Relaxed structures from a DFT study of Si on Ga's site next to interstitial H in GaN (P63mc)

They can include metastable forms and reference structures, such as a clean host or a free molecule. Learned potentials proposed many of the starting structures, and made any amorphous part.

A periodic cell (Ga77HN78Si, charge +2), relaxed in HSE06:
157
Lattice="11.1469 -2.7582 5.178 -1.5924 -8.2745 10.356 6.3697 -5.5163 -10.356" pbc="T T T"
N 7.969 -6.434 -8.414
Ga 6.39 -7.367 -7.793
N 6.403 -7.368 -5.839
N 9.568 -7.351 -5.821
N 12.758 -7.336 -5.811
N 4.788 -4.565 -5.841
Ga 4.867 -6.386 -5.275
Ga 6.373 -9.2 -5.179
Ga 9.554 -9.188 -5.178
Ga 7.985 -6.433 -5.182
Ga 11.153 -6.431 -5.182
N 4.813 -6.41 -3.286
N 6.347 -9.194 -3.214
N 9.538 -9.19 -3.228
N 12.738 -9.195 -3.205
N 15.924 -9.199 -3.207
N 7.958 -6.436 -3.229
N 11.14 -6.43 -3.233
N 3.183 -3.679 -3.236
N 6.366 -3.677 -3.229
Ga 4.758 -10.096 -2.591
Ga 7.952 -10.116 -2.594
Ga 11.123 -10.123 -2.616
Ga 14.329 -10.113 -2.582
Ga 6.376 -7.355 -2.596
Ga 9.551 -7.353 -2.593
Ga 12.73 -7.341 -2.612
Ga 15.93 -7.347 -2.608
Ga 4.773 -4.585 -2.596
Ga 7.962 -4.595 -2.593
N 11.101 -10.126 -0.661
N 12.731 -7.32 -0.663
N 6.356 -12.852 -0.641
N 7.914 -10.111 -0.638
N 4.632 -10.039 -0.575
N 6.359 -7.355 -0.643
N 9.549 -7.355 -0.639
N 4.762 -4.631 -0.64
N 7.956 -4.598 -0.639
N 11.143 -4.588 -0.638
N 3.181 -1.846 -0.639
N 14.327 -10.106 -0.545
N 3.186 -7.536 -0.365
Ga 14.327 -12.042 -0.101
Ga 12.64 -9.142 -0.1
Ga 4.766 -11.965 0.006
Ga 7.955 -11.952 0.002
Ga 11.135 -11.959 -0.004
Ga 6.351 -9.175 0.016
Ga 9.518 -9.191 -0.006
Ga 7.967 -6.43 -0.001
Ga 11.132 -6.419 -0.001
Ga 14.334 -6.428 -0.01
Ga 3.184 -3.682 0.004
Ga 6.365 -3.685 0.001
Ga 9.548 -3.675 0
Ga 1.593 -0.915 -0.008
Si 3.184 -9.273 0.087
Ga 4.83 -6.427 0.058
Ga 14.326 -10.083 1.827
N 3.185 -9.224 1.843
N 4.786 -11.952 1.945
N 14.328 -11.966 1.892
N 9.549 -9.194 1.947
N 12.694 -9.167 1.888
N 9.558 -14.709 1.952
N 7.968 -11.952 1.952
N 11.162 -11.952 1.962
N 6.364 -9.19 1.955
N 1.588 -6.442 1.976
N 4.783 -6.437 1.982
N 7.96 -6.435 1.951
N 11.146 -6.435 1.953
N 3.187 -3.682 1.954
N 6.369 -3.676 1.955
N 9.551 -3.675 1.954
Ga 6.381 -12.877 2.587
Ga 9.558 -12.874 2.586
Ga 12.752 -12.854 2.585
Ga 4.799 -10.129 2.59
Ga 7.963 -10.117 2.588
Ga 11.135 -10.114 2.578
Ga 3.185 -7.35 2.589
Ga 6.384 -7.354 2.611
Ga 9.553 -7.353 2.587
Ga 12.741 -7.344 2.579
Ga 1.597 -4.592 2.601
Ga 4.78 -4.585 2.606
Ga 7.962 -4.596 2.592
Ga 11.144 -4.594 2.588
Ga 3.19 -1.838 2.583
Ga 6.369 -1.836 2.588
H 14.345 -10.353 3.806
N 14.336 -15.636 4.546
N 6.381 -12.869 4.539
N 9.593 -12.865 4.54
N 1.6 -10.106 4.528
N 4.774 -10.103 4.526
N 7.963 -10.116 4.536
N 11.155 -10.114 4.531
N 3.185 -7.368 4.524
N 9.557 -7.357 4.543
N 12.757 -7.392 4.533
N 1.595 -4.598 4.549
N 7.963 -4.596 4.549
N 11.151 -4.603 4.543
N 12.882 -12.796 4.602
N 6.378 -7.354 4.554
N 4.783 -4.589 4.553
Ga 12.758 -14.721 5.181
Ga 7.977 -11.952 5.177
Ga 4.794 -11.938 5.175
Ga 11.159 -11.935 5.193
Ga 3.187 -9.194 5.187
Ga 6.373 -9.196 5.176
Ga 9.545 -9.195 5.173
Ga 12.686 -9.189 5.23
Ga 1.594 -6.439 5.177
Ga 4.777 -6.437 5.169
Ga 7.967 -6.432 5.187
Ga 11.154 -6.444 5.166
Ga 6.377 -3.673 5.185
Ga 9.557 -3.692 5.183
N 12.741 -14.707 7.121
N 7.962 -11.951 7.128
N 11.151 -11.951 7.133
N 3.183 -9.196 7.132
N 6.366 -9.204 7.124
N 9.555 -9.204 7.123
N 1.59 -6.435 7.128
N 4.766 -6.442 7.118
N 11.157 -6.446 7.117
N 7.962 -6.434 7.154
Ga 6.352 -7.367 7.742
Ga 9.569 -7.367 7.744
Ga 9.547 -12.87 7.767
Ga 12.719 -12.885 7.769
Ga 1.589 -10.11 7.765
Ga 4.775 -10.115 7.769
Ga 7.958 -10.115 7.769
Ga 11.134 -10.116 7.787
Ga -0.001 -7.351 7.762
Ga 3.178 -7.358 7.767
N 4.768 -10.124 9.724
N 7.957 -10.108 9.727
N 11.145 -10.115 9.731
N 3.175 -7.356 9.722
N 6.341 -7.375 9.698
N 9.575 -7.373 9.699
Ga 11.145 -11.953 10.358
Ga 3.178 -9.197 10.356
Ga 6.357 -9.208 10.362
Ga 9.555 -9.204 10.365
N 11.144 -11.949 12.309
N 6.373 -9.175 12.329
N 9.547 -9.173 12.33
Ga 7.961 -10.118 12.946

A periodic cell (Ga77HN78Si), relaxed in HSE06:
157
Lattice="11.1469 -2.7582 5.178 -1.5924 -8.2745 10.356 6.3697 -5.5163 -10.356" pbc="T T T"
N 7.96 -6.437 -8.403
Ga 6.371 -7.356 -7.767
N 6.369 -7.355 -5.811
N 9.554 -7.357 -5.821
N 12.739 -7.351 -5.812
N 4.777 -4.597 -5.812
Ga 6.36 -9.197 -5.187
Ga 4.773 -6.437 -5.18
Ga 7.967 -6.447 -5.162
Ga 11.14 -6.445 -5.166
N 9.555 -9.206 -3.262
N 6.364 -9.192 -3.235
N 12.746 -9.191 -3.235
N 15.925 -9.195 -3.223
N 7.978 -6.461 -3.2
N 11.128 -6.458 -3.201
N 4.774 -6.436 -3.227
N 3.186 -3.678 -3.224
N 6.377 -3.689 -3.218
Ga 4.779 -10.115 -2.593
Ga 7.964 -10.097 -2.619
Ga 11.146 -10.096 -2.618
Ga 14.332 -10.115 -2.593
Ga 6.364 -7.357 -2.59
Ga 12.742 -7.356 -2.589
Ga 15.922 -7.355 -2.588
Ga 4.778 -4.598 -2.588
Ga 7.97 -4.614 -2.584
Ga 9.554 -7.414 -2.544
N 8.001 -10.011 -0.664
N 11.11 -10.012 -0.663
N 6.402 -12.841 -0.628
N 4.79 -10.111 -0.637
N 14.321 -10.113 -0.638
N 9.555 -7.595 -0.551
N 3.181 -7.355 -0.638
N 6.358 -7.345 -0.638
N 12.75 -7.344 -0.637
N 4.778 -4.596 -0.635
N 7.983 -4.649 -0.63
N 11.13 -4.644 -0.63
N 3.184 -1.843 -0.638
Ga 4.794 -11.951 0.003
Ga 14.316 -11.954 0.001
Ga 8.03 -11.909 0.018
Ga 11.083 -11.91 0.017
Ga 3.192 -9.194 0.002
Ga 6.367 -9.171 -0.008
Ga 12.744 -9.171 -0.008
Ga 7.982 -6.503 0.008
Ga 11.127 -6.5 0.01
Ga 4.771 -6.43 -0.001
Ga 14.336 -6.429 0.001
Ga 3.185 -3.677 -0.001
Ga 6.386 -3.7 -0.003
Ga 9.553 -3.691 0.003
Ga 1.606 -0.898 -0.001
Si 9.555 -9.424 0.078
H 9.555 -10.903 0.667
N 9.555 -14.708 1.946
N 6.376 -9.193 1.946
N 12.733 -9.192 1.946
N 9.554 -9.125 1.879
N 1.586 -6.443 1.949
N 4.774 -11.954 1.957
N 7.937 -11.962 1.983
N 11.172 -11.962 1.981
N 14.336 -11.953 1.955
N 3.188 -9.195 1.955
N 4.774 -6.437 1.952
N 7.956 -6.428 1.956
N 11.154 -6.426 1.958
N 3.182 -3.679 1.952
N 6.371 -3.676 1.951
N 9.557 -3.678 1.955
Ga 6.359 -12.88 2.603
Ga 9.554 -12.869 2.591
Ga 12.752 -12.877 2.599
Ga 4.782 -10.116 2.588
Ga 7.967 -10.115 2.58
Ga 11.142 -10.115 2.579
Ga 14.328 -10.115 2.586
Ga 3.182 -7.355 2.588
Ga 6.368 -7.354 2.59
Ga 12.741 -7.353 2.591
Ga 9.555 -7.32 2.587
Ga 1.587 -4.601 2.581
Ga 4.779 -4.597 2.582
Ga 7.962 -4.591 2.587
Ga 11.154 -4.588 2.59
Ga 3.186 -1.835 2.582
Ga 6.369 -1.835 2.587
N 14.341 -15.626 4.544
N 9.554 -12.88 4.549
N 1.591 -10.112 4.538
N 4.783 -10.117 4.541
N 7.97 -10.108 4.532
N 11.137 -10.11 4.53
N 3.183 -7.355 4.542
N 6.369 -7.355 4.541
N 9.556 -7.35 4.539
N 12.739 -7.357 4.543
N 1.583 -4.603 4.533
N 4.781 -4.597 4.533
N 7.968 -4.595 4.54
N 11.157 -4.586 4.543
N 6.368 -12.882 4.559
N 12.748 -12.872 4.553
Ga 12.744 -14.712 5.179
Ga 4.779 -11.957 5.184
Ga 7.963 -11.954 5.176
Ga 11.146 -11.956 5.173
Ga 3.186 -9.198 5.171
Ga 6.372 -9.193 5.178
Ga 9.554 -9.188 5.181
Ga 12.734 -9.196 5.173
Ga 1.585 -6.442 5.174
Ga 4.777 -6.434 5.175
Ga 7.961 -6.434 5.178
Ga 11.15 -6.428 5.177
Ga 3.182 -3.681 5.152
Ga 6.374 -3.675 5.169
Ga 9.56 -3.674 5.178
N 12.738 -14.711 7.132
N 7.961 -11.956 7.132
N 11.14 -11.96 7.13
N 3.189 -9.205 7.119
N 6.37 -9.192 7.132
N 9.551 -9.197 7.131
N 1.594 -6.428 7.129
N 4.778 -6.427 7.129
N 7.958 -6.438 7.131
N 11.142 -6.437 7.13
Ga 9.548 -12.886 7.771
Ga 12.739 -12.872 7.763
Ga 1.595 -10.113 7.766
Ga 4.781 -10.12 7.766
Ga 7.959 -10.117 7.77
Ga 11.141 -10.121 7.767
Ga 3.186 -7.364 7.751
Ga 6.362 -7.351 7.777
Ga 9.549 -7.357 7.766
Ga 0.009 -7.348 7.776
N 4.789 -10.134 9.719
N 7.955 -10.12 9.723
N 11.137 -10.128 9.72
N 3.189 -7.397 9.683
N 9.543 -7.359 9.719
N 6.34 -7.332 9.729
Ga 3.192 -9.209 10.345
Ga 11.135 -11.972 10.356
Ga 6.362 -9.183 10.357
Ga 9.549 -9.2 10.357
N 11.152 -11.946 12.309
N 6.374 -9.196 12.311
N 9.558 -9.196 12.31
Ga 7.966 -10.114 12.946

A periodic cell (Ga77HN78Si, charge +2), relaxed in DD-r2SCAN (18.4% exact exchange):
157
Lattice="11.0986 -2.7462 5.1569 -1.5855 -8.2385 10.3138 6.342 -5.4924 -10.3138" pbc="T T T"
N 7.935 -6.405 -8.378
Ga 6.362 -7.335 -7.758
N 6.375 -7.336 -5.813
N 9.527 -7.32 -5.795
N 12.702 -7.304 -5.785
N 4.768 -4.545 -5.815
Ga 6.346 -9.16 -5.155
Ga 9.513 -9.148 -5.155
Ga 4.846 -6.359 -5.25
Ga 7.95 -6.405 -5.159
Ga 11.104 -6.403 -5.158
N 4.792 -6.383 -3.27
N 6.32 -9.154 -3.199
N 12.683 -9.155 -3.19
N 15.855 -9.159 -3.192
N 9.497 -9.15 -3.213
N 7.924 -6.408 -3.214
N 11.092 -6.402 -3.218
N 3.17 -3.663 -3.221
N 6.339 -3.661 -3.214
Ga 4.739 -10.053 -2.578
Ga 7.918 -10.072 -2.581
Ga 11.075 -10.079 -2.602
Ga 14.268 -10.069 -2.567
Ga 6.349 -7.323 -2.583
Ga 9.51 -7.321 -2.58
Ga 12.675 -7.309 -2.599
Ga 15.861 -7.315 -2.595
Ga 4.753 -4.566 -2.582
Ga 7.928 -4.575 -2.58
N 11.053 -10.082 -0.656
N 12.677 -7.288 -0.658
N 6.329 -12.796 -0.636
N 7.88 -10.067 -0.634
N 4.613 -9.995 -0.572
N 6.332 -7.323 -0.639
N 9.508 -7.323 -0.634
N 4.741 -4.61 -0.636
N 7.922 -4.578 -0.635
N 11.095 -4.568 -0.634
N 3.167 -1.838 -0.635
N 14.265 -10.062 -0.539
N 3.173 -7.5 -0.364
Ga 14.265 -11.99 -0.097
Ga 12.586 -9.102 -0.096
Ga 4.747 -11.913 0.007
Ga 7.922 -11.9 0.004
Ga 11.087 -11.907 -0.002
Ga 9.477 -9.152 -0.004
Ga 6.324 -9.136 0.017
Ga 7.933 -6.402 0.001
Ga 11.084 -6.391 0.001
Ga 14.272 -6.399 -0.008
Ga 3.17 -3.665 0.007
Ga 6.338 -3.669 0.003
Ga 9.507 -3.659 0.002
Ga 1.586 -0.911 -0.006
Si 3.17 -9.231 0.087
Ga 4.81 -6.398 0.059
Ga 14.264 -10.04 1.823
N 3.172 -9.183 1.837
N 9.517 -14.645 1.946
N 4.766 -11.899 1.939
N 7.934 -11.9 1.946
N 14.267 -11.915 1.886
N 9.508 -9.154 1.941
N 6.337 -9.15 1.949
N 12.64 -9.128 1.883
N 7.926 -6.407 1.945
N 11.098 -6.407 1.947
N 3.174 -3.666 1.948
N 6.342 -3.661 1.948
N 9.51 -3.659 1.948
N 11.114 -11.9 1.955
N 1.582 -6.414 1.969
N 4.762 -6.409 1.975
Ga 6.354 -12.821 2.579
Ga 9.517 -12.818 2.577
Ga 12.696 -12.799 2.577
Ga 4.778 -10.084 2.583
Ga 7.929 -10.073 2.58
Ga 11.087 -10.07 2.57
Ga 3.172 -7.318 2.581
Ga 6.357 -7.322 2.603
Ga 9.512 -7.321 2.579
Ga 12.686 -7.312 2.571
Ga 1.591 -4.572 2.593
Ga 4.76 -4.565 2.597
Ga 7.928 -4.576 2.584
Ga 11.096 -4.574 2.579
Ga 3.176 -1.83 2.575
Ga 6.342 -1.829 2.58
H 14.284 -10.3 3.789
N 14.274 -15.568 4.53
N 6.354 -12.813 4.522
N 9.551 -12.809 4.523
N 1.593 -10.062 4.512
N 4.753 -10.059 4.51
N 7.929 -10.072 4.519
N 11.107 -10.07 4.514
N 12.702 -7.359 4.517
N 3.172 -7.335 4.508
N 6.35 -7.322 4.538
N 9.515 -7.325 4.526
N 1.588 -4.578 4.532
N 4.762 -4.569 4.537
N 7.929 -4.576 4.532
N 11.103 -4.582 4.526
N 12.825 -12.741 4.584
Ga 11.106 -6.416 5.147
Ga 12.703 -14.657 5.162
Ga 4.774 -11.886 5.157
Ga 7.943 -11.9 5.158
Ga 11.11 -11.883 5.174
Ga 3.173 -9.154 5.169
Ga 6.346 -9.156 5.157
Ga 9.504 -9.155 5.154
Ga 12.631 -9.147 5.21
Ga 1.588 -6.411 5.158
Ga 4.757 -6.409 5.15
Ga 7.933 -6.404 5.169
Ga 6.35 -3.657 5.166
Ga 9.516 -3.675 5.164
N 12.687 -14.643 7.094
N 7.928 -11.899 7.101
N 11.104 -11.899 7.105
N 3.169 -9.156 7.105
N 6.339 -9.164 7.097
N 9.514 -9.164 7.096
N 1.584 -6.407 7.1
N 4.746 -6.414 7.091
N 7.928 -6.406 7.127
N 11.109 -6.418 7.09
Ga 9.506 -12.814 7.738
Ga 12.665 -12.828 7.74
Ga 1.583 -10.067 7.736
Ga 4.755 -10.071 7.74
Ga 7.924 -10.071 7.739
Ga 0 -7.319 7.732
Ga 3.165 -7.326 7.738
Ga 6.325 -7.335 7.713
Ga 9.528 -7.335 7.715
Ga 11.087 -10.072 7.758
N 4.747 -10.08 9.686
N 7.923 -10.064 9.689
N 11.097 -10.071 9.693
N 3.162 -7.324 9.684
N 6.314 -7.343 9.66
N 9.534 -7.341 9.661
Ga 11.097 -11.901 10.318
Ga 3.165 -9.157 10.316
Ga 6.33 -9.168 10.322
Ga 9.514 -9.164 10.325
N 11.096 -11.898 12.261
N 6.345 -9.135 12.281
N 9.506 -9.134 12.281
Ga 7.927 -10.074 12.896

A periodic cell (Ga77HN78Si), relaxed in DD-r2SCAN (18.4% exact exchange):
157
Lattice="11.0986 -2.7462 5.1569 -1.5855 -8.2385 10.3138 6.342 -5.4924 -10.3138" pbc="T T T"
N 7.925 -6.407 -8.369
Ga 6.343 -7.322 -7.736
N 6.341 -7.321 -5.788
N 9.512 -7.322 -5.797
N 12.683 -7.317 -5.789
N 4.756 -4.574 -5.789
Ga 6.332 -9.155 -5.166
Ga 4.752 -6.406 -5.159
Ga 7.932 -6.417 -5.141
Ga 11.091 -6.414 -5.144
N 9.513 -9.164 -3.248
N 15.855 -9.153 -3.21
N 6.336 -9.15 -3.223
N 12.691 -9.149 -3.222
N 4.753 -6.406 -3.214
N 7.944 -6.43 -3.187
N 11.08 -6.428 -3.189
N 3.172 -3.66 -3.211
N 6.349 -3.67 -3.206
Ga 4.758 -10.069 -2.582
Ga 7.929 -10.051 -2.609
Ga 11.098 -10.051 -2.608
Ga 14.27 -10.069 -2.583
Ga 6.336 -7.323 -2.579
Ga 12.686 -7.321 -2.578
Ga 15.853 -7.321 -2.577
Ga 4.757 -4.576 -2.577
Ga 7.935 -4.592 -2.574
Ga 9.513 -7.379 -2.534
N 7.964 -9.964 -0.663
N 11.064 -9.965 -0.662
N 6.375 -12.783 -0.625
N 4.769 -10.065 -0.635
N 14.259 -10.066 -0.636
N 9.514 -7.557 -0.55
N 3.167 -7.321 -0.636
N 6.33 -7.31 -0.636
N 12.694 -7.31 -0.635
N 4.757 -4.574 -0.633
N 7.948 -4.627 -0.627
N 11.081 -4.621 -0.627
N 3.17 -1.833 -0.636
Ga 4.774 -11.897 0.003
Ga 7.996 -11.854 0.019
Ga 11.034 -11.855 0.018
Ga 14.253 -11.899 0.001
Ga 3.177 -9.152 0.002
Ga 6.338 -9.129 -0.009
Ga 12.689 -9.129 -0.008
Ga 7.947 -6.472 0.008
Ga 11.079 -6.469 0.009
Ga 4.75 -6.4 -0.001
Ga 14.273 -6.399 0.001
Ga 3.171 -3.659 -0.001
Ga 6.358 -3.682 -0.003
Ga 9.511 -3.673 0.003
Ga 1.599 -0.892 -0.001
Si 9.513 -9.382 0.077
H 9.513 -10.854 0.654
N 9.514 -14.642 1.938
N 4.753 -11.9 1.949
N 14.274 -11.898 1.946
N 3.174 -9.153 1.947
N 6.348 -9.15 1.937
N 12.678 -9.15 1.938
N 9.513 -9.085 1.873
N 1.579 -6.413 1.941
N 4.754 -6.407 1.943
N 7.921 -6.399 1.948
N 11.105 -6.396 1.949
N 3.168 -3.661 1.944
N 6.343 -3.658 1.942
N 9.516 -3.66 1.947
N 7.902 -11.908 1.975
N 11.123 -11.908 1.973
Ga 6.331 -12.821 2.593
Ga 9.513 -12.811 2.581
Ga 12.696 -12.819 2.588
Ga 4.761 -10.07 2.577
Ga 7.931 -10.068 2.572
Ga 11.094 -10.069 2.571
Ga 14.266 -10.068 2.576
Ga 3.169 -7.321 2.577
Ga 6.34 -7.32 2.579
Ga 9.513 -7.287 2.577
Ga 12.686 -7.319 2.581
Ga 1.58 -4.579 2.571
Ga 4.758 -4.574 2.572
Ga 7.927 -4.57 2.576
Ga 11.106 -4.566 2.579
Ga 3.172 -1.825 2.572
Ga 6.341 -1.825 2.576
N 14.279 -15.556 4.525
N 6.34 -12.823 4.541
N 9.512 -12.822 4.531
N 12.692 -12.814 4.534
N 1.584 -10.065 4.519
N 4.762 -10.071 4.522
N 7.935 -10.062 4.514
N 11.088 -10.064 4.513
N 3.17 -7.321 4.523
N 6.342 -7.321 4.522
N 9.515 -7.316 4.52
N 12.683 -7.322 4.524
N 1.576 -4.581 4.514
N 4.761 -4.575 4.515
N 7.933 -4.573 4.521
N 11.109 -4.564 4.525
Ga 3.172 -9.156 5.149
Ga 3.168 -3.663 5.132
Ga 6.346 -3.657 5.148
Ga 12.689 -14.646 5.158
Ga 4.758 -11.902 5.163
Ga 7.928 -11.9 5.156
Ga 11.097 -11.902 5.153
Ga 6.344 -9.15 5.157
Ga 12.679 -9.154 5.153
Ga 9.512 -9.145 5.161
Ga 1.578 -6.412 5.153
Ga 4.756 -6.404 5.154
Ga 7.926 -6.404 5.157
Ga 11.102 -6.397 5.156
Ga 9.519 -3.656 5.157
N 12.682 -14.645 7.102
N 7.927 -11.901 7.103
N 11.091 -11.906 7.101
N 3.175 -9.163 7.089
N 9.51 -9.154 7.102
N 6.342 -9.15 7.103
N 1.587 -6.398 7.099
N 4.757 -6.397 7.1
N 7.923 -6.407 7.102
N 11.093 -6.407 7.1
Ga 9.506 -12.828 7.739
Ga 12.684 -12.814 7.732
Ga 1.588 -10.066 7.734
Ga 4.76 -10.074 7.735
Ga 7.924 -10.07 7.739
Ga 11.093 -10.075 7.735
Ga 0.009 -7.314 7.745
Ga 3.172 -7.33 7.719
Ga 6.334 -7.316 7.745
Ga 9.508 -7.323 7.735
N 3.175 -7.363 9.642
N 4.768 -10.089 9.679
N 7.92 -10.074 9.684
N 11.089 -10.082 9.68
N 6.312 -7.298 9.69
N 9.501 -7.324 9.679
Ga 11.087 -11.918 10.314
Ga 3.178 -9.167 10.303
Ga 9.508 -9.157 10.315
Ga 6.334 -9.14 10.315
N 11.103 -11.892 12.259
N 6.346 -9.154 12.261
N 9.517 -9.153 12.26
Ga 7.931 -10.068 12.893

A periodic cell (Ga77HN78Si, charge +2), relaxed in r2SCAN:
157
Lattice="11.1433 -2.7573 5.1844 -1.5919 -8.2718 10.3687 6.3676 -5.5145 -10.3687" pbc="T T T"
N 7.967 -6.431 -8.423
Ga 6.387 -7.364 -7.798
N 6.4 -7.366 -5.844
N 9.565 -7.349 -5.827
N 12.753 -7.333 -5.817
N 4.787 -4.564 -5.846
Ga 4.862 -6.387 -5.277
Ga 6.371 -9.197 -5.181
Ga 9.552 -9.185 -5.181
Ga 7.982 -6.431 -5.185
Ga 11.149 -6.429 -5.185
N 4.812 -6.408 -3.287
N 6.346 -9.191 -3.217
N 9.536 -9.187 -3.231
N 12.734 -9.192 -3.21
N 15.919 -9.196 -3.212
N 7.956 -6.434 -3.232
N 11.137 -6.428 -3.236
N 3.183 -3.677 -3.239
N 6.365 -3.676 -3.232
Ga 4.759 -10.094 -2.59
Ga 7.951 -10.113 -2.594
Ga 11.121 -10.119 -2.615
Ga 14.325 -10.11 -2.583
Ga 6.375 -7.353 -2.595
Ga 9.549 -7.35 -2.592
Ga 12.726 -7.339 -2.611
Ga 15.925 -7.345 -2.608
Ga 4.772 -4.583 -2.595
Ga 7.96 -4.594 -2.593
N 11.098 -10.122 -0.66
N 12.728 -7.318 -0.662
N 6.355 -12.848 -0.641
N 7.913 -10.108 -0.638
N 14.322 -10.104 -0.552
N 4.632 -10.035 -0.576
N 6.358 -7.352 -0.643
N 9.547 -7.353 -0.639
N 4.761 -4.628 -0.64
N 7.955 -4.596 -0.639
N 11.14 -4.587 -0.638
N 3.18 -1.845 -0.639
N 3.185 -7.529 -0.363
Ga 14.323 -12.035 -0.098
Ga 12.64 -9.141 -0.096
Ga 4.766 -11.962 0.008
Ga 11.132 -11.955 -0.001
Ga 7.954 -11.948 0.005
Ga 6.35 -9.173 0.019
Ga 9.516 -9.189 -0.003
Ga 7.965 -6.428 0.002
Ga 11.13 -6.418 0.002
Ga 14.33 -6.426 -0.007
Ga 3.183 -3.68 0.008
Ga 6.364 -3.684 0.004
Ga 9.546 -3.674 0.003
Ga 1.592 -0.915 -0.005
Si 3.183 -9.269 0.087
Ga 4.831 -6.423 0.061
N 3.185 -9.22 1.844
N 14.324 -11.966 1.895
N 4.785 -11.948 1.949
Ga 14.322 -10.082 1.853
N 12.69 -9.164 1.894
N 9.555 -14.704 1.955
N 7.966 -11.948 1.956
N 11.158 -11.949 1.965
N 6.363 -9.187 1.958
N 9.547 -9.191 1.95
N 1.587 -6.439 1.98
N 4.782 -6.434 1.985
N 7.958 -6.433 1.955
N 11.143 -6.433 1.956
N 3.186 -3.681 1.957
N 6.368 -3.675 1.958
N 9.549 -3.674 1.957
Ga 6.379 -12.873 2.594
Ga 9.555 -12.87 2.592
Ga 12.747 -12.852 2.592
Ga 4.797 -10.125 2.597
Ga 7.961 -10.114 2.594
Ga 11.131 -10.112 2.585
Ga 6.383 -7.351 2.617
Ga 9.55 -7.351 2.594
Ga 3.185 -7.348 2.595
Ga 12.737 -7.34 2.586
Ga 1.597 -4.59 2.608
Ga 4.779 -4.583 2.612
Ga 7.96 -4.595 2.598
Ga 11.141 -4.592 2.594
Ga 3.189 -1.837 2.59
Ga 6.367 -1.836 2.594
H 14.339 -10.329 3.81
N 6.38 -12.865 4.546
N 9.589 -12.861 4.546
N 1.6 -10.102 4.535
N 4.772 -10.1 4.533
N 7.961 -10.113 4.543
N 11.151 -10.111 4.538
N 3.185 -7.365 4.531
N 9.554 -7.355 4.549
N 12.753 -7.388 4.54
N 11.148 -4.601 4.549
N 14.332 -15.631 4.552
N 12.878 -12.792 4.607
N 6.376 -7.352 4.56
N 1.595 -4.596 4.556
N 4.781 -4.587 4.559
N 7.961 -4.595 4.554
Ga 12.754 -14.717 5.19
Ga 4.793 -11.935 5.185
Ga 7.975 -11.948 5.187
Ga 11.155 -11.932 5.202
Ga 3.186 -9.191 5.196
Ga 6.372 -9.193 5.185
Ga 9.542 -9.192 5.183
Ga 12.68 -9.183 5.24
Ga 1.594 -6.437 5.186
Ga 4.776 -6.434 5.178
Ga 7.965 -6.43 5.196
Ga 11.15 -6.442 5.176
Ga 6.376 -3.671 5.194
Ga 9.554 -3.69 5.191
N 12.738 -14.702 7.131
N 7.96 -11.948 7.138
N 11.148 -11.947 7.143
N 3.182 -9.193 7.141
N 6.364 -9.201 7.134
N 9.552 -9.201 7.133
N 1.59 -6.433 7.137
N 4.765 -6.44 7.127
N 11.154 -6.443 7.127
N 7.96 -6.433 7.161
Ga 9.544 -12.866 7.78
Ga 12.716 -12.88 7.782
Ga 1.589 -10.107 7.778
Ga 4.774 -10.111 7.782
Ga 7.956 -10.111 7.781
Ga 11.131 -10.112 7.8
Ga 3.178 -7.355 7.78
Ga 6.351 -7.364 7.754
Ga 9.566 -7.364 7.757
Ga 0 -7.349 7.774
N 4.767 -10.12 9.736
N 7.955 -10.105 9.74
N 11.142 -10.112 9.744
N 3.175 -7.353 9.734
N 6.34 -7.372 9.71
N 9.572 -7.37 9.711
Ga 11.142 -11.949 10.374
Ga 3.178 -9.194 10.372
Ga 6.356 -9.204 10.377
Ga 9.552 -9.201 10.381
N 11.141 -11.946 12.325
N 6.371 -9.173 12.345
N 9.545 -9.171 12.345
Ga 7.959 -10.115 12.965
